Relaxed point defects in La3Ga5O12 (Ia-3d)

Each is one defect in a periodic cell, named by the atoms that it adds and removes. Nearby atoms may have rearranged, and its site needn't be the most stable one. Unless it was free, the lattice is the bulk crystal's, which may come from another functional.

Be in place of one Ga atom (BeGa19La12O48, charge -1), loosely relaxed in r2SCAN:
80
Lattice="6.3306 6.3306 -6.3306 6.3306 6.3306 6.3306 6.3306 -6.3306 -6.3306" pbc="T T T"
O 12.287 0.625 -10.788
Ga 9.493 -3.16 -9.49
Ga 11.079 0 -9.497
O 13.977 2.522 -9.086
O 9.872 1.291 -8.872
Ga 12.68 3.163 -7.902
O 8.848 3.551 -7.635
O 8.182 -0.412 -6.975
O 6.979 -4.468 -6.717
O 12.03 1.88 -6.712
O 13.29 4.469 -6.704
Ga 9.478 -1.596 -6.334
Ga 12.665 0.008 -6.336
La 9.485 1.566 -6.349
Ga 9.495 4.737 -6.347
La 15.817 4.765 -6.316
Ga 6.336 6.324 -6.326
Ga 12.621 6.333 -6.266
O 6.959 1.861 -5.959
O 10.778 -0.403 -5.706
O 8.214 5.932 -5.707
O 14.512 6.741 -5.688
O 10.127 3.533 -5.067
O 8.868 -2.793 -5.028
O 15.178 2.78 -5.029
Ga 6.349 3.167 -4.762
La 6.339 -3.18 -4.731
La 12.616 3.222 -4.73
O 6.723 -0.632 -4.47
O 13.048 0.639 -4.458
O 12.16 5.763 -4.397
O 9.105 1.303 -3.799
O 16.203 5.039 -3.791
O 10 7.559 -3.735
O 5.05 2.54 -3.569
O 7.645 3.808 -3.576
O 13.945 8.872 -3.566
La 4.755 -0.001 -3.167
Ga 7.915 -0.001 -3.167
La 11.07 -0.001 -3.165
Ga 9.537 3.231 -3.168
La 8.034 6.33 -3.163
Be 11.08 6.335 -3.166
La 14.123 6.332 -3.167
Ga 9.538 9.429 -3.164
O 5.049 -2.541 -2.763
O 11.369 2.513 -2.758
O 13.946 3.789 -2.767
O 9.996 5.099 -2.595
O 9.104 -1.304 -2.535
O 2.778 1.293 -2.528
O 6.723 0.631 -1.863
O 5.955 5.707 -1.875
O 12.159 6.899 -1.937
Ga 12.664 3.15 -1.573
La 6.341 3.182 -1.599
La 12.618 9.442 -1.602
O 8.868 2.792 -1.304
O 3.797 3.546 -1.287
O 10.127 9.127 -1.265
O 4.459 -0.409 -0.654
O 10.779 0.403 -0.625
O 8.213 6.73 -0.624
O 12.032 4.43 -0.369
La 9.542 4.767 -0.054
Ga 12.621 6.328 -0.068
Ga 9.479 1.595 0.002
Ga 9.496 7.923 0.015
La 3.212 1.563 0.052
O 5.7 1.902 0.366
O 6.979 4.469 0.384
O 12.031 10.782 0.38
O 10.79 6.739 0.651
O 10.128 2.785 1.285
Ga 6.333 3.181 1.57
O 9.108 5.037 2.527
O 5.039 3.816 2.756
Ga 9.492 3.16 3.157
Ga 7.914 6.331 3.164
O 6.719 5.693 4.458

Be in place of one Ga atom (BeGa19La12O48, charge +1), loosely relaxed in r2SCAN:
80
Lattice="6.3306 6.3306 -6.3306 6.3306 6.3306 6.3306 6.3306 -6.3306 -6.3306" pbc="T T T"
O 12.326 0.62 -10.764
Ga 11.09 0.02 -9.492
Ga 9.478 3.163 -9.464
O 14.03 2.538 -9.091
O 9.848 1.275 -8.85
Ga 12.679 3.177 -7.901
O 8.852 3.558 -7.601
O 8.197 -0.417 -6.947
O 6.988 -4.468 -6.741
O 12.046 1.859 -6.741
O 13.241 4.487 -6.656
Ga 9.498 -1.592 -6.306
La 9.484 1.586 -6.317
Ga 9.523 4.749 -6.311
La 15.83 4.768 -6.267
Ga 6.343 6.322 -6.316
O 6.955 1.859 -5.943
O 10.789 -0.395 -5.687
O 8.222 5.952 -5.69
O 14.452 6.713 -5.672
O 15.193 2.771 -5.051
O 8.914 -2.847 -4.991
O 10.179 3.569 -5.024
Ga 6.358 3.18 -4.755
La 6.307 -3.222 -4.743
La 12.665 3.08 -4.743
O 6.745 -0.651 -4.462
O 13.06 0.644 -4.453
O 11.869 6.007 -4.382
O 10.661 6.873 -4.129
O 9.12 1.344 -3.813
O 16.202 5.07 -3.798
O 5.046 2.565 -3.572
O 7.666 3.846 -3.577
O 13.898 8.863 -3.542
La 4.743 0.012 -3.21
Ga 7.895 0.096 -3.206
Ga 15.83 3.199 -3.18
La 8.049 6.288 -3.178
Ga 9.415 -2.906 -3.1
La 11.085 0.046 -3.131
Ga 9.54 3.206 -3.134
La 14.17 6.364 -3.143
O 5.058 -2.556 -2.768
O 11.384 2.515 -2.754
O 13.918 3.848 -2.808
Be 11.12 6.076 -2.784
O 9.057 -1.169 -2.463
O 2.763 1.317 -2.545
O 9.986 5.032 -2.412
O 6.703 0.689 -1.916
O 6.005 5.719 -1.911
O 12.177 6.788 -1.85
La 6.334 3.218 -1.601
Ga 12.671 3.178 -1.572
La 12.611 9.46 -1.583
O 8.846 2.758 -1.284
O 3.777 3.583 -1.307
O 10.09 9.103 -1.345
O 4.46 -0.394 -0.692
O 8.205 6.717 -0.656
O 10.776 0.403 -0.583
O 12.019 4.402 -0.33
Ga 6.304 0.061 -0.095
La 3.177 1.566 -0.086
Ga 9.45 1.577 0.026
La 9.479 4.733 0.029
Ga 6.335 6.32 -0.011
Ga 12.642 6.293 -0.003
Ga 9.49 7.905 -0.018
O 5.695 1.917 0.311
O 6.945 4.469 0.419
O 12.023 10.786 0.386
O 10.775 6.729 0.65
O 10.099 2.742 1.333
Ga 6.279 3.159 1.578
O 9.101 5.027 2.562
O 4.967 3.784 2.777
Ga 7.911 6.32 3.183
O 6.709 5.685 4.465

Be in place of one Ga atom (BeGa19La12O48, charge +3), loosely relaxed in r2SCAN:
80
Lattice="6.3306 6.3306 -6.3306 6.3306 6.3306 6.3306 6.3306 -6.3306 -6.3306" pbc="T T T"
Ga 12.661 0.006 -12.642
O 12.293 0.637 -10.763
Ga 11.068 0.021 -9.492
Ga 9.474 3.171 -9.454
O 14.015 2.527 -9.106
O 9.851 1.288 -8.841
Ga 12.669 3.167 -7.911
O 8.85 3.563 -7.59
O 8.204 -0.412 -6.94
O 6.968 -4.46 -6.743
O 12.037 1.853 -6.742
O 13.259 4.477 -6.694
Ga 9.503 -1.592 -6.299
Ga 6.333 -0.03 -6.308
Ga 12.644 -0.015 -6.323
La 9.486 1.593 -6.309
Ga 9.511 4.768 -6.316
La 15.834 4.765 -6.287
O 6.946 1.865 -5.932
O 10.786 -0.392 -5.675
O 8.235 5.984 -5.652
O 14.456 6.721 -5.695
O 15.196 2.778 -5.052
O 8.916 -2.856 -4.996
O 10.178 3.61 -5.008
La 6.302 -3.198 -4.754
La 12.689 3.06 -4.76
Ga 6.35 3.188 -4.746
O 6.737 -0.653 -4.465
O 12.068 5.831 -4.533
O 13.055 0.632 -4.449
O 10.975 6.586 -4.135
O 9.118 1.349 -3.827
O 16.188 5.078 -3.801
O 5.035 2.574 -3.567
O 7.656 3.85 -3.554
O 13.904 8.86 -3.534
La 4.733 0.009 -3.22
Ga 7.897 0.101 -3.225
Ga 9.519 3.19 -3.151
Ga 15.821 3.206 -3.185
Ga 9.397 -2.893 -3.1
La 11.083 0.054 -3.121
La 7.916 6.319 -3.141
La 14.227 6.371 -3.127
O 5.048 -2.558 -2.775
O 11.369 2.546 -2.773
O 13.919 3.847 -2.812
O 2.757 1.326 -2.556
Be 11.109 6.09 -2.586
O 9.051 -1.158 -2.471
O 9.962 5.095 -2.428
O 6.701 0.718 -1.944
O 5.97 5.711 -1.902
O 12.203 6.802 -1.833
La 6.31 3.205 -1.585
Ga 12.661 3.184 -1.583
La 12.625 9.486 -1.572
O 10.08 9.081 -1.363
O 8.864 2.795 -1.292
O 3.773 3.592 -1.313
O 4.454 -0.383 -0.702
O 10.773 0.412 -0.591
O 8.186 6.706 -0.635
O 12.001 4.425 -0.358
Ga 6.338 0.042 -0.176
La 3.143 1.583 -0.145
Ga 9.454 1.586 0.013
Ga 9.475 7.912 -0.018
La 9.457 4.738 0.088
O 5.659 1.891 0.358
O 6.933 4.459 0.417
O 12.033 10.802 0.395
O 10.77 6.731 0.631
O 10.079 2.753 1.332
Ga 6.28 3.16 1.593
O 9.092 5.031 2.57
O 4.96 3.764 2.788
Ga 7.904 6.324 3.189
O 6.716 5.69 4.482

Be in place of one Ga atom (BeGa19La12O48, atomic moments summing to 0.9 μB), loosely relaxed in r2SCAN:
80
Lattice="6.3306 6.3306 -6.3306 6.3306 6.3306 6.3306 6.3306 -6.3306 -6.3306" pbc="T T T"
O 12.302 0.621 -10.78
Ga 11.082 -0.002 -9.502
O 13.989 2.52 -9.095
O 9.865 1.277 -8.876
Ga 12.684 3.158 -7.908
O 8.858 3.55 -7.633
O 8.174 -0.407 -6.98
O 6.975 -4.464 -6.722
O 12.031 1.867 -6.727
O 13.286 4.464 -6.702
Ga 9.479 -1.595 -6.342
La 9.486 1.569 -6.344
Ga 9.502 4.739 -6.345
La 15.821 4.762 -6.33
Ga 6.34 6.328 -6.331
Ga 12.631 6.334 -6.298
O 6.954 1.864 -5.97
O 10.779 -0.403 -5.718
O 8.219 5.936 -5.703
O 14.507 6.735 -5.691
O 10.143 3.542 -5.061
O 8.88 -2.8 -5.035
O 15.19 2.777 -5.039
Ga 6.354 3.169 -4.763
La 6.345 -3.173 -4.739
La 12.64 3.175 -4.743
O 6.725 -0.64 -4.47
O 13.052 0.636 -4.465
O 12.164 5.781 -4.393
O 9.107 1.297 -3.808
O 16.195 5.048 -3.794
O 10.001 7.55 -3.719
O 5.055 2.546 -3.571
O 7.657 3.806 -3.574
O 13.945 8.862 -3.562
La 4.756 -0.006 -3.172
Ga 7.918 -0.004 -3.172
La 11.074 -0.004 -3.169
Ga 9.536 3.202 -3.173
Ga 15.827 3.168 -3.169
La 8.024 6.329 -3.17
Be 11.084 6.332 -3.168
La 14.143 6.332 -3.17
Ga 9.537 9.454 -3.165
Ga 15.826 9.488 -3.171
O 5.053 -2.552 -2.768
O 11.372 2.52 -2.767
O 13.947 3.797 -2.78
O 10 5.107 -2.618
O 9.107 -1.302 -2.534
O 2.78 1.293 -2.534
O 6.727 0.634 -1.873
O 5.97 5.706 -1.891
O 12.162 6.878 -1.948
La 6.346 3.171 -1.595
Ga 12.665 3.154 -1.582
La 12.642 9.488 -1.598
O 8.879 2.798 -1.304
O 3.801 3.555 -1.302
O 10.144 9.117 -1.278
O 4.464 -0.405 -0.649
O 10.783 0.402 -0.622
O 8.216 6.723 -0.638
O 12.021 4.437 -0.385
La 3.192 1.57 0.007
Ga 9.48 1.591 0
La 9.52 4.759 -0.012
Ga 6.337 6.332 -0.01
Ga 12.627 6.325 -0.044
Ga 9.501 7.918 0.002
O 5.69 1.89 0.373
O 6.974 4.463 0.382
O 12.035 10.792 0.388
O 10.793 6.733 0.64
O 10.132 2.772 1.292
Ga 6.335 3.172 1.569
O 9.11 5.032 2.525
O 5.041 3.805 2.755
Ga 7.918 6.329 3.158
O 6.725 5.695 4.455

Be in place of one Ga atom (BeGa19La12O48, charge +2, atomic moments summing to 0.9 μB), loosely relaxed in r2SCAN:
80
Lattice="6.3306 6.3306 -6.3306 6.3306 6.3306 6.3306 6.3306 -6.3306 -6.3306" pbc="T T T"
O 12.302 0.633 -10.768
Ga 11.075 0.024 -9.497
Ga 9.479 3.168 -9.458
O 14.01 2.539 -9.106
O 9.861 1.285 -8.835
Ga 12.66 3.178 -7.911
O 8.849 3.569 -7.594
O 8.207 -0.406 -6.938
O 6.97 -4.464 -6.755
O 12.035 1.857 -6.744
O 13.252 4.487 -6.693
Ga 9.504 -1.586 -6.298
Ga 6.333 -0.029 -6.303
Ga 12.643 -0.016 -6.323
La 9.488 1.602 -6.306
Ga 9.519 4.768 -6.318
La 15.827 4.766 -6.286
Ga 6.334 6.328 -6.312
O 6.953 1.867 -5.93
O 10.787 -0.391 -5.665
O 14.454 6.715 -5.693
O 8.246 5.985 -5.646
O 15.194 2.779 -5.055
O 8.912 -2.855 -4.998
O 10.193 3.616 -5.01
La 6.295 -3.205 -4.754
La 12.699 3.06 -4.761
Ga 6.35 3.186 -4.745
O 6.743 -0.653 -4.467
O 12.065 5.868 -4.543
O 13.052 0.639 -4.443
O 10.979 6.566 -4.115
O 9.123 1.354 -3.825
O 16.197 5.08 -3.812
O 5.034 2.571 -3.57
O 7.655 3.855 -3.562
O 13.9 8.851 -3.538
La 4.741 0.018 -3.228
Ga 7.902 0.103 -3.232
Ga 15.831 3.21 -3.192
Ga 9.39 -2.894 -3.103
La 11.081 0.055 -3.115
Ga 9.517 3.204 -3.146
La 7.932 6.314 -3.125
La 14.234 6.366 -3.106
O 5.045 -2.544 -2.776
O 11.371 2.547 -2.773
O 13.92 3.859 -2.808
O 2.75 1.326 -2.563
O 9.054 -1.163 -2.478
Be 11.089 6.066 -2.527
O 9.928 5.098 -2.395
O 6.71 0.719 -1.955
O 5.968 5.709 -1.903
O 12.202 6.793 -1.825
La 6.317 3.21 -1.592
Ga 12.658 3.192 -1.582
La 12.632 9.47 -1.573
O 10.079 9.076 -1.368
O 8.851 2.777 -1.288
O 3.773 3.602 -1.317
O 4.456 -0.371 -0.707
O 10.774 0.405 -0.593
O 8.175 6.72 -0.637
O 12.003 4.424 -0.35
Ga 6.344 0.059 -0.199
La 3.131 1.585 -0.163
Ga 9.455 1.583 0.016
Ga 9.476 7.905 -0.019
La 9.443 4.726 0.071
O 5.658 1.889 0.347
O 6.93 4.464 0.423
O 12.029 10.798 0.393
O 10.764 6.724 0.637
O 10.091 2.737 1.337
Ga 6.28 3.152 1.584
O 9.09 5.028 2.563
O 4.956 3.745 2.787
Ga 7.903 6.316 3.188
O 6.716 5.682 4.48

Pd in place of one Ga atom (Ga19La12O48Pd, charge -1), relaxed in r2SCAN:
80
Lattice="6.3306 6.3306 -6.3306 6.3306 6.3306 6.3306 6.3306 -6.3306 -6.3306" pbc="T T T"
O 12.208 0.953 -10.306
Ga 11.023 0.024 -9.316
O 14.015 2.597 -9.072
O 9.777 1.3 -8.763
Ga 12.667 3.165 -7.932
O 8.877 3.566 -7.627
O 8.192 -0.412 -6.964
O 7.009 -4.406 -6.756
O 12.007 1.868 -6.769
O 13.297 4.463 -6.73
Ga 9.488 -1.593 -6.317
La 9.477 1.579 -6.303
Ga 9.528 4.736 -6.346
La 15.86 4.764 -6.324
O 6.978 1.863 -5.934
O 10.78 -0.401 -5.677
O 8.252 5.908 -5.654
O 14.527 6.715 -5.685
O 8.843 -2.783 -5.045
O 15.215 2.79 -5.045
O 10.148 3.558 -5.04
La 12.662 3.17 -4.776
La 6.324 -3.195 -4.737
Ga 6.342 3.138 -4.729
O 13.089 0.728 -4.555
O 6.746 -0.622 -4.453
O 12.246 5.697 -4.469
O 9.112 1.31 -3.798
O 16.233 5.057 -3.755
O 9.853 7.603 -3.808
O 13.962 8.849 -3.571
O 5.042 2.521 -3.54
O 7.62 3.796 -3.547
Ga 3.166 -3.166 -3.166
La 4.777 -0.004 -3.17
Ga 7.946 0.006 -3.159
La 11.147 -0.025 -3.159
Ga 3.167 3.165 -3.167
Ga 9.497 3.166 -3.166
Ga 11.048 6.325 -3.176
La 14.215 6.333 -3.165
La 7.849 6.356 -3.175
O 5.032 -2.519 -2.763
O 11.374 2.534 -2.787
O 13.953 3.81 -2.795
O 2.762 1.273 -2.579
O 9.142 -1.271 -2.525
O 9.883 5.021 -2.535
O 6.748 0.633 -1.866
O 12.248 6.953 -1.881
O 5.906 5.604 -1.777
La 6.333 3.163 -1.558
Ga 12.653 3.193 -1.606
La 12.67 9.524 -1.598
O 8.846 2.771 -1.294
O 3.781 3.543 -1.289
O 10.151 9.117 -1.289
O 4.468 -0.386 -0.65
O 10.743 0.423 -0.68
O 8.214 6.734 -0.657
O 12.016 4.466 -0.401
Pd 0.002 0.001 -0.003
Ga 6.332 0 -0.002
La 3.141 1.569 -0.008
Ga 9.467 1.595 0.013
La 9.516 4.752 -0.032
Ga 6.332 6.332 -0.001
Ga 12.662 6.33 -0.002
Ga 9.507 7.925 -0.017
O 5.7 1.868 0.394
O 6.987 4.465 0.435
O 11.989 10.737 0.422
O 10.801 6.744 0.63
O 10.116 2.764 1.294
Ga 6.328 3.166 1.597
O 9.217 5.03 2.429
O 4.98 3.736 2.738
Ga 7.973 6.307 2.983
Ga 3.167 3.166 3.163
O 6.786 5.377 3.972

Pd in place of one Ga atom (Ga19La12O48Pd, charge +1), loosely relaxed in r2SCAN:
80
Lattice="6.3306 6.3306 -6.3306 6.3306 6.3306 6.3306 6.3306 -6.3306 -6.3306" pbc="T T T"
O 12.259 0.647 -10.788
Ga 11.053 -0.027 -9.488
O 13.95 2.532 -9.108
O 9.893 1.293 -8.876
Ga 12.652 3.164 -7.917
O 8.845 3.553 -7.643
O 8.194 -0.38 -6.978
O 6.972 -4.45 -6.738
O 12.02 1.872 -6.727
O 13.293 4.463 -6.735
Ga 9.509 4.729 -6.369
Ga 9.485 -1.57 -6.346
Ga 12.658 0.007 -6.339
La 9.496 1.586 -6.342
La 15.79 4.742 -6.349
O 6.958 1.881 -5.947
O 10.787 -0.391 -5.706
O 8.209 5.934 -5.692
O 14.537 6.728 -5.707
O 8.855 -2.761 -5.048
O 15.187 2.769 -5.045
O 10.122 3.571 -5.046
La 12.657 3.172 -4.762
La 6.334 -3.126 -4.743
Ga 6.361 3.153 -4.732
O 6.722 -0.628 -4.469
O 13.049 0.636 -4.459
O 12.27 5.698 -4.472
O 9.096 1.3 -3.814
O 16.21 5.027 -3.821
O 9.89 7.631 -3.815
O 5.04 2.54 -3.572
O 7.634 3.818 -3.556
O 13.95 8.86 -3.575
Ga 9.492 -3.157 -3.175
La 4.745 0.004 -3.176
Ga 7.904 0.012 -3.17
La 11.063 -0.002 -3.204
Ga 9.495 3.171 -3.171
Ga 11.081 6.334 -3.182
La 14.237 6.331 -3.174
La 7.93 6.345 -3.136
O 5.032 -2.522 -2.774
O 11.357 2.523 -2.787
O 13.951 3.797 -2.774
O 9.095 -1.284 -2.538
O 2.777 1.306 -2.524
O 9.895 5.043 -2.533
O 6.714 0.641 -1.876
O 5.937 5.702 -1.887
O 12.263 6.97 -1.881
La 6.335 3.165 -1.584
Ga 12.633 3.183 -1.61
La 12.651 9.47 -1.608
O 8.865 2.771 -1.297
O 3.805 3.57 -1.302
O 10.133 9.106 -1.302
O 10.782 0.406 -0.651
O 4.451 -0.389 -0.635
O 8.199 6.729 -0.642
O 12.03 4.457 -0.402
Ga 6.331 0.003 -0.007
Pd 12.659 0 -0.005
La 3.195 1.604 -0.002
Ga 9.479 1.607 0.021
La 9.493 4.755 -0.003
Ga 12.656 6.335 -0.01
Ga 9.499 7.913 -0.009
O 5.694 1.874 0.388
O 6.963 4.47 0.379
O 12.017 10.784 0.396
O 10.791 6.725 0.629
O 10.14 2.783 1.297
Ga 6.331 3.178 1.568
O 9.091 5.043 2.529
O 5.033 3.81 2.758
Ga 7.93 6.362 3.143
Ga 9.49 3.168 3.157
Ga 9.495 9.496 3.159
O 6.729 5.69 4.446

Pd in place of one Ga atom (Ga19La12O48Pd, charge -3), loosely relaxed in r2SCAN:
80
Lattice="6.3306 6.3306 -6.3306 6.3306 6.3306 6.3306 6.3306 -6.3306 -6.3306" pbc="T T T"
O 12.279 0.606 -10.792
Ga 9.494 -3.158 -9.459
Ga 11.081 0.012 -9.489
O 13.882 2.578 -9.087
O 9.881 1.308 -8.881
Ga 12.603 3.165 -7.923
O 8.875 3.58 -7.607
O 8.253 -0.388 -6.962
O 13.383 4.424 -6.846
O 6.976 -4.471 -6.718
O 11.995 1.88 -6.719
Ga 9.532 -1.559 -6.35
La 9.474 1.597 -6.354
Ga 6.368 0.028 -6.319
Ga 9.544 4.763 -6.292
La 15.814 4.759 -6.274
Ga 6.354 6.314 -6.326
O 7.024 1.898 -5.835
O 10.817 -0.369 -5.691
O 8.202 5.921 -5.732
O 14.587 6.738 -5.711
O 8.789 -2.627 -5.065
O 15.202 2.768 -5.016
O 10.132 3.534 -5.02
La 6.357 -3.201 -4.747
Ga 6.302 3.182 -4.741
La 12.664 3.179 -4.748
O 12.579 5.464 -4.673
O 6.718 -0.62 -4.461
O 13.07 0.622 -4.451
O 9.553 7.897 -3.922
O 9.123 1.297 -3.802
O 16.216 5.036 -3.763
Pd 11.093 6.556 -3.68
O 7.591 3.787 -3.582
O 13.969 8.905 -3.574
O 5.017 2.532 -3.547
Ga 9.413 -3.062 -3.168
La 4.737 0.01 -3.172
Ga 7.915 0.024 -3.19
La 11.101 0.007 -3.164
La 8.067 6.319 -3.157
Ga 9.476 3.156 -3.129
La 14.091 6.345 -3.147
O 5.001 -2.515 -2.793
O 11.378 2.505 -2.747
O 13.973 3.775 -2.732
O 9.107 -1.247 -2.525
O 2.773 1.294 -2.521
O 9.656 4.863 -2.341
O 6.729 0.635 -1.902
O 5.949 5.722 -1.864
O 12.472 7.12 -1.702
La 6.367 3.205 -1.595
Ga 12.668 3.16 -1.567
La 12.613 9.416 -1.592
O 8.808 2.653 -1.27
O 3.841 3.552 -1.271
O 10.093 9.138 -1.289
O 4.504 -0.431 -0.7
O 10.825 0.38 -0.637
O 8.197 6.756 -0.605
O 12.058 4.462 -0.381
Ga 6.395 -0.04 -0.058
La 9.531 4.743 -0.056
Ga 9.541 1.571 0.015
Ga 6.342 6.335 -0.001
Ga 9.506 7.926 0
La 3.242 1.571 0.104
O 5.773 1.88 0.313
O 6.962 4.462 0.403
O 12 10.778 0.382
O 10.795 6.747 0.649
O 10.163 2.779 1.286
Ga 6.313 3.139 1.582
O 9.101 5.047 2.539
O 5.019 3.838 2.743
Ga 9.484 3.178 3.165
Ga 7.92 6.329 3.184
O 6.723 5.698 4.456

Pd in place of one Ga atom (Ga19La12O48Pd, charge -2, atomic moments summing to 1 μB), loosely relaxed in r2SCAN:
80
Lattice="6.3306 6.3306 -6.3306 6.3306 6.3306 6.3306 6.3306 -6.3306 -6.3306" pbc="T T T"
O 12.28 0.6 -10.803
Ga 11.092 -0.014 -9.5
O 13.917 2.56 -9.084
O 9.896 1.286 -8.885
Ga 12.628 3.16 -7.913
O 8.866 3.542 -7.638
O 8.281 -0.405 -6.928
O 13.317 4.448 -6.776
O 6.952 -4.48 -6.739
O 12.009 1.885 -6.706
Ga 9.557 -1.578 -6.342
La 9.491 1.575 -6.348
Ga 9.499 4.728 -6.334
La 15.809 4.729 -6.337
Ga 6.333 6.296 -6.332
Ga 12.66 6.317 -6.328
Ga 6.416 -0.008 -6.25
O 7.034 1.889 -5.835
O 10.831 -0.385 -5.683
O 8.184 5.89 -5.736
O 14.56 6.698 -5.706
O 8.792 -2.674 -5.081
O 15.197 2.77 -5.053
O 10.106 3.543 -5.028
La 6.34 -3.216 -4.737
Ga 6.3 3.168 -4.738
La 12.606 3.245 -4.74
O 12.372 5.623 -4.56
O 13.057 0.649 -4.456
O 6.732 -0.647 -4.419
O 9.567 7.8 -4.067
O 9.113 1.283 -3.787
O 16.232 5.018 -3.804
O 5.017 2.511 -3.552
O 7.579 3.777 -3.563
O 13.966 8.882 -3.589
Ga 9.432 -3.112 -3.227
La 4.741 -0.013 -3.17
La 11.094 0.007 -3.169
La 8.036 6.284 -3.164
La 14.17 6.304 -3.178
Ga 7.914 0.018 -3.139
Ga 9.46 3.151 -3.128
Pd 11.174 6.899 -3.104
O 5.016 -2.534 -2.783
O 13.959 3.773 -2.76
O 11.359 2.517 -2.749
O 2.762 1.286 -2.563
O 9.103 -1.278 -2.52
O 9.681 4.881 -2.372
O 6.705 0.631 -1.867
O 5.948 5.711 -1.862
La 6.349 3.188 -1.582
Ga 12.651 3.171 -1.575
O 12.612 7.062 -1.649
La 12.664 9.432 -1.584
O 8.802 2.661 -1.263
O 3.826 3.554 -1.306
O 10.12 9.059 -1.345
O 4.443 -0.412 -0.666
O 10.804 0.366 -0.637
O 8.203 6.73 -0.603
O 12.069 4.455 -0.358
La 9.531 4.729 -0.072
La 3.136 1.581 -0.03
Ga 9.512 1.55 0.02
Ga 6.352 6.339 0.005
Ga 9.515 7.898 -0.003
O 5.689 1.871 0.357
O 6.957 4.451 0.406
O 11.993 10.758 0.372
O 10.817 6.728 0.648
O 10.159 2.757 1.282
Ga 6.299 3.138 1.583
O 9.108 5.03 2.528
O 5.004 3.83 2.749
Ga 9.49 3.152 3.145
Ga 7.911 6.315 3.144
Ga 9.496 9.492 3.153
O 6.728 5.681 4.444

Pd in place of one Ga atom (Ga19La12O48Pd, atomic moments summing to 1 μB), loosely relaxed in r2SCAN:
80
Lattice="6.3306 6.3306 -6.3306 6.3306 6.3306 6.3306 6.3306 -6.3306 -6.3306" pbc="T T T"
O 12.238 0.766 -10.602
Ga 11.045 0.012 -9.419
O 13.972 2.561 -9.095
O 9.84 1.302 -8.824
Ga 12.659 3.176 -7.923
O 8.86 3.563 -7.637
O 8.19 -0.396 -6.974
O 12.014 1.875 -6.751
O 6.995 -4.419 -6.749
O 13.298 4.469 -6.734
Ga 9.518 4.736 -6.358
Ga 9.483 -1.582 -6.336
Ga 12.657 0.006 -6.34
La 9.486 1.583 -6.33
La 15.82 4.755 -6.332
O 6.967 1.874 -5.946
O 10.779 -0.395 -5.698
O 8.236 5.923 -5.669
O 14.527 6.727 -5.696
O 8.847 -2.772 -5.048
O 15.2 2.781 -5.047
O 10.135 3.564 -5.047
La 12.662 3.17 -4.775
La 6.321 -3.162 -4.74
Ga 6.349 3.145 -4.736
O 6.731 -0.624 -4.464
O 13.065 0.675 -4.512
O 12.257 5.699 -4.472
O 9.103 1.307 -3.809
O 16.221 5.045 -3.787
O 9.872 7.624 -3.814
O 5.042 2.529 -3.558
O 7.624 3.807 -3.555
O 13.95 8.862 -3.575
Ga 9.492 -3.158 -3.174
La 4.753 0 -3.178
Ga 7.924 0.01 -3.17
La 11.097 -0.011 -3.194
Ga 9.495 3.171 -3.173
Ga 15.827 3.167 -3.172
Ga 11.063 6.333 -3.182
La 14.229 6.335 -3.171
La 7.892 6.351 -3.15
O 5.031 -2.524 -2.774
O 11.366 2.533 -2.79
O 13.951 3.806 -2.788
O 2.768 1.291 -2.557
O 9.113 -1.28 -2.534
O 9.887 5.035 -2.538
O 6.73 0.639 -1.876
O 12.254 6.963 -1.883
O 5.921 5.666 -1.835
La 6.329 3.172 -1.57
Ga 12.644 3.191 -1.61
La 12.664 9.501 -1.605
O 8.853 2.777 -1.3
O 3.791 3.557 -1.298
O 10.139 9.116 -1.301
O 10.751 0.417 -0.676
O 4.461 -0.388 -0.65
O 8.205 6.735 -0.65
O 12.02 4.462 -0.401
Ga 6.33 0.003 -0.008
Pd 12.659 0.004 -0.009
La 3.168 1.586 -0.012
Ga 9.468 1.604 0.011
La 9.5 4.759 -0.016
Ga 12.656 6.334 -0.009
Ga 9.502 7.923 -0.016
O 5.69 1.87 0.385
O 6.971 4.467 0.403
O 11.995 10.757 0.406
O 10.794 6.737 0.627
O 10.124 2.776 1.291
Ga 6.324 3.167 1.572
O 9.144 5.034 2.477
O 5.014 3.781 2.747
Ga 7.943 6.329 3.07
Ga 9.49 3.168 3.157
O 6.751 5.573 4.255
